Relaxed structures: I4/mmm Mn2Au(001) on Pm-3m HoHg(100)

5 cells of Mn2Au(001) on 4 of HoHg(100), with [120] along [010]; the film is strained by −1.0% and −1.0% in the plane and +1.1% along its normal. The learned potential PET-MAD placed the film on the substrate, for up to three pairs of terminations. DFT then relaxed up to 6 Å on each side of the interface, with the rest of the substrate held and the rest of the film rigid, and the same atoms of each slab alone.

The interface (15 Au, 16 Hg, 16 Ho and 30 Mn atoms), relaxed in r2SCAN+rVV10:
77
Lattice="7.32 0 0 0 7.32 0 0 0 40.32" pbc="T T F"
Hg 1.829 1.824 6.906
Hg 5.489 1.824 6.906
Hg 1.829 5.484 6.906
Hg 5.489 5.484 6.906
Ho 0 3.655 8.588
Ho 3.66 3.655 8.588
Ho 0 7.315 8.588
Ho 3.66 7.315 8.588
Hg 1.834 1.836 10.471
Hg 5.494 1.836 10.471
Hg 1.834 5.496 10.471
Hg 5.494 5.496 10.471
Ho 0 0 12.352
Ho 3.66 0 12.352
Ho 0 3.66 12.352
Ho 3.66 3.66 12.352
Hg 1.83 1.83 14.182
Hg 5.49 1.83 14.182
Hg 1.83 5.49 14.182
Hg 5.49 5.49 14.182
Ho 7.269 0.034 16.084
Ho 3.706 3.623 16.09
Ho 0.033 3.71 16.09
Ho 3.623 7.272 16.085
Hg 5.488 1.825 17.632
Hg 1.829 5.494 17.632
Hg 1.821 1.828 17.998
Hg 5.481 5.488 18.147
Ho 4.097 0.547 19.927
Ho 6.858 3.11 19.93
Ho 3.099 4.108 19.93
Ho 0.534 6.868 19.926
Au 1.817 1.827 21.638
Au 6.196 0.562 21.963
Au 4.757 3.091 21.963
Au 0.553 4.77 21.962
Au 3.083 6.208 21.963
Mn 5.477 5.487 23.161
Mn 3.917 1.026 23.386
Mn 7.037 2.63 23.384
Mn 2.619 3.928 23.385
Mn 1.015 7.048 23.385
Mn 6.182 0.377 24.772
Mn 1.816 1.828 24.777
Mn 4.771 3.279 24.772
Mn 0.366 4.782 24.772
Mn 3.268 6.193 24.772
Au 4.004 1.087 26.21
Au 6.949 2.568 26.21
Au 2.557 4.015 26.21
Au 5.477 5.488 26.176
Au 1.076 6.96 26.21
Mn 6.208 0.364 27.629
Mn 1.816 1.828 27.629
Mn 4.744 3.292 27.629
Mn 0.352 4.756 27.629
Mn 3.28 6.22 27.629
Mn 4.013 1.096 29.018
Mn 6.94 2.56 29.018
Mn 2.549 4.024 29.018
Mn 5.476 5.488 29.018
Mn 1.085 6.952 29.018
Au 6.208 0.364 30.459
Au 1.816 1.828 30.459
Au 4.744 3.292 30.459
Au 0.352 4.756 30.459
Au 3.28 6.22 30.459
Mn 4.013 1.096 31.901
Mn 6.94 2.56 31.901
Mn 2.549 4.024 31.901
Mn 5.476 5.488 31.901
Mn 1.085 6.952 31.901
Mn 6.208 0.364 33.29
Mn 1.816 1.828 33.29
Mn 4.744 3.292 33.29
Mn 0.352 4.756 33.29
Mn 3.28 6.22 33.29

The strained slab of I4/mmm Mn2Au(001) alone (15 Au and 30 Mn atoms), relaxed in r2SCAN+rVV10:
45
Lattice="7.32 0 0 0 7.32 0 0 0 25.6" pbc="T T F"
Au 6.21 0.364 7.179
Au 1.818 1.828 7.179
Au 4.746 3.292 7.179
Au 0.354 4.756 7.179
Au 3.282 6.22 7.179
Mn 4.014 1.096 8.53
Mn 6.942 2.56 8.53
Mn 2.55 4.024 8.53
Mn 5.478 5.488 8.53
Mn 1.086 6.952 8.53
Mn 6.21 0.364 9.964
Mn 1.817 1.828 9.964
Mn 4.745 3.292 9.964
Mn 0.353 4.756 9.964
Mn 3.281 6.22 9.964
Au 4.013 1.096 11.38
Au 6.941 2.56 11.38
Au 2.549 4.024 11.38
Au 5.477 5.488 11.38
Au 1.085 6.952 11.38
Mn 6.21 0.364 12.826
Mn 1.818 1.828 12.826
Mn 4.746 3.292 12.826
Mn 0.354 4.756 12.826
Mn 3.282 6.22 12.826
Mn 4.014 1.096 14.216
Mn 6.942 2.56 14.216
Mn 2.55 4.024 14.216
Mn 5.478 5.488 14.216
Mn 1.086 6.952 14.216
Au 6.21 0.364 15.657
Au 1.818 1.828 15.657
Au 4.746 3.292 15.657
Au 0.354 4.756 15.657
Au 3.282 6.22 15.657
Mn 4.014 1.096 17.099
Mn 6.942 2.56 17.099
Mn 2.55 4.024 17.099
Mn 5.478 5.488 17.099
Mn 1.086 6.952 17.099
Mn 6.21 0.364 18.488
Mn 1.818 1.828 18.488
Mn 4.746 3.292 18.488
Mn 0.354 4.756 18.488
Mn 3.282 6.22 18.488

The interface (15 Au, 16 Hg, 16 Ho and 30 Mn atoms), relaxed in r2SCAN+rVV10:
77
Lattice="7.32 0 0 0 7.32 0 0 0 40.32" pbc="T T F"
Hg 1.829 1.824 6.877
Hg 5.489 1.824 6.877
Hg 1.829 5.484 6.877
Hg 5.489 5.484 6.877
Ho 0 3.655 8.56
Ho 3.66 3.655 8.56
Ho 0 7.315 8.56
Ho 3.66 7.315 8.56
Hg 1.834 1.836 10.443
Hg 5.494 1.836 10.443
Hg 1.834 5.496 10.443
Hg 5.494 5.496 10.443
Ho 0 0 12.323
Ho 3.66 0 12.323
Ho 0 3.66 12.323
Ho 3.66 3.66 12.323
Hg 1.83 1.83 14.153
Hg 5.49 1.83 14.153
Hg 1.83 5.49 14.153
Hg 5.49 5.49 14.153
Ho 3.622 0.032 16.001
Ho 0.043 3.628 16.013
Ho 3.689 3.703 16.004
Ho 7.286 7.28 16.009
Hg 1.839 1.824 17.502
Hg 5.484 5.49 17.502
Hg 5.485 1.841 17.954
Hg 1.827 5.5 17.986
Ho 0.445 0.557 19.772
Ho 3.202 3.131 19.77
Ho 6.772 4.125 19.774
Ho 4.196 6.88 19.768
Mn 5.482 1.847 21.803
Mn 2.552 0.593 22.01
Mn 1.097 3.099 22.012
Mn 4.232 4.777 22.011
Mn 6.737 6.232 22.012
Mn 1.824 5.506 23.112
Mn 0.305 1.038 23.247
Mn 3.343 2.654 23.248
Mn 6.292 3.986 23.248
Mn 4.677 7.024 23.247
Au 2.531 0.408 24.729
Au 5.484 1.845 24.715
Au 1.118 3.285 24.73
Au 4.045 4.8 24.729
Au 6.923 6.213 24.73
Mn 1.824 5.506 26.133
Mn 0.345 1.104 26.16
Mn 3.303 2.588 26.161
Mn 6.226 4.027 26.16
Mn 4.741 6.985 26.161
Mn 2.556 0.382 27.526
Mn 5.484 1.846 27.526
Mn 1.092 3.31 27.526
Mn 4.02 4.774 27.526
Mn 6.948 6.238 27.526
Au 0.36 1.114 28.967
Au 3.288 2.578 28.967
Au 6.216 4.042 28.967
Au 1.824 5.506 28.967
Au 4.752 6.97 28.967
Mn 2.556 0.382 30.409
Mn 5.484 1.846 30.409
Mn 1.092 3.31 30.409
Mn 4.02 4.774 30.409
Mn 6.948 6.238 30.409
Mn 0.36 1.114 31.798
Mn 3.288 2.578 31.798
Mn 6.216 4.042 31.798
Mn 1.824 5.506 31.798
Mn 4.752 6.97 31.798
Au 2.556 0.382 33.24
Au 5.484 1.846 33.24
Au 1.092 3.31 33.24
Au 4.02 4.774 33.24
Au 6.948 6.238 33.24

The strained slab of I4/mmm Mn2Au(001) alone (15 Au and 30 Mn atoms), relaxed in r2SCAN+rVV10:
45
Lattice="7.32 0 0 0 7.32 0 0 0 25.6" pbc="T T F"
Mn 2.545 0.404 7.136
Mn 5.473 1.868 7.136
Mn 1.081 3.332 7.136
Mn 4.009 4.796 7.136
Mn 6.937 6.26 7.136
Mn 0.348 1.136 8.485
Mn 3.276 2.6 8.485
Mn 6.204 4.064 8.485
Mn 1.812 5.528 8.485
Mn 4.74 6.992 8.485
Au 2.545 0.404 9.96
Au 5.473 1.868 9.96
Au 1.08 3.332 9.96
Au 4.008 4.796 9.96
Au 6.936 6.26 9.96
Mn 0.348 1.136 11.392
Mn 3.276 2.6 11.392
Mn 6.204 4.064 11.392
Mn 1.812 5.528 11.392
Mn 4.74 6.992 11.392
Mn 2.545 0.404 12.774
Mn 5.473 1.868 12.774
Mn 1.08 3.332 12.774
Mn 4.008 4.796 12.774
Mn 6.936 6.26 12.774
Au 0.348 1.136 14.216
Au 3.276 2.6 14.216
Au 6.204 4.064 14.216
Au 1.812 5.528 14.216
Au 4.74 6.992 14.216
Mn 2.545 0.404 15.657
Mn 5.473 1.868 15.657
Mn 1.08 3.332 15.657
Mn 4.008 4.796 15.657
Mn 6.936 6.26 15.657
Mn 0.348 1.136 17.046
Mn 3.276 2.6 17.046
Mn 6.204 4.064 17.046
Mn 1.812 5.528 17.046
Mn 4.74 6.992 17.046
Au 2.545 0.404 18.488
Au 5.473 1.868 18.488
Au 1.08 3.332 18.488
Au 4.008 4.796 18.488
Au 6.936 6.26 18.488

The interface (15 Au, 16 Hg, 16 Ho and 30 Mn atoms), relaxed in r2SCAN+rVV10:
77
Lattice="7.32 0 0 0 7.32 0 0 0 40.32" pbc="T T F"
Ho 0.001 3.655 7.082
Ho 3.661 3.655 7.082
Ho 0.001 7.315 7.082
Ho 3.661 7.315 7.082
Hg 1.831 1.833 8.791
Hg 5.491 1.833 8.791
Hg 1.831 5.493 8.791
Hg 5.491 5.493 8.791
Ho 0.001 3.657 10.781
Ho 3.661 3.657 10.781
Ho 0.001 7.317 10.781
Ho 3.661 7.317 10.781
Hg 1.83 1.83 12.632
Hg 5.49 1.83 12.632
Hg 1.83 5.49 12.632
Hg 5.49 5.49 12.632
Ho 0 0 14.461
Ho 3.66 0 14.461
Ho 0 3.66 14.461
Ho 3.66 3.66 14.461
Hg 1.859 5.434 16.248
Hg 1.919 1.873 16.312
Hg 5.421 5.436 16.293
Hg 5.394 1.96 16.387
Ho 0.05 3.682 17.997
Ho 3.628 7.265 17.994
Ho 7.272 0.023 18.139
Ho 3.66 3.574 19.355
Hg 5.217 0.944 20.243
Hg 0.96 2.011 20.233
Hg 6.26 5.237 20.213
Hg 1.989 6.245 20.201
Mn 2.997 1.418 21.848
Mn 5.8 3 21.842
Mn 1.435 4.221 21.845
Mn 4.215 5.782 21.839
Mn 7.28 7.271 21.856
Mn 5.111 0.689 23.219
Mn 0.699 2.109 23.219
Mn 3.612 3.601 23.195
Mn 6.528 5.108 23.213
Mn 2.113 6.519 23.214
Au 2.892 1.399 24.656
Au 5.816 2.887 24.654
Au 1.407 4.325 24.656
Au 4.329 5.807 24.654
Au 7.273 7.266 24.674
Mn 5.079 0.681 26.093
Mn 0.687 2.138 26.094
Mn 3.611 3.604 26.083
Mn 6.534 5.073 26.092
Mn 2.144 6.528 26.094
Mn 2.879 1.409 27.46
Mn 5.807 2.873 27.46
Mn 1.415 4.337 27.46
Mn 4.343 5.801 27.46
Mn 7.271 7.265 27.46
Au 5.075 0.677 28.901
Au 0.683 2.141 28.901
Au 3.611 3.605 28.901
Au 6.539 5.069 28.901
Au 2.147 6.533 28.901
Mn 2.879 1.409 30.343
Mn 5.807 2.873 30.343
Mn 1.415 4.337 30.343
Mn 4.343 5.801 30.343
Mn 7.271 7.265 30.343
Mn 5.075 0.677 31.732
Mn 0.683 2.141 31.732
Mn 3.611 3.605 31.732
Mn 6.539 5.069 31.732
Mn 2.147 6.533 31.732
Au 2.879 1.409 33.174
Au 5.807 2.873 33.174
Au 1.415 4.337 33.174
Au 4.343 5.801 33.174
Au 7.271 7.265 33.174
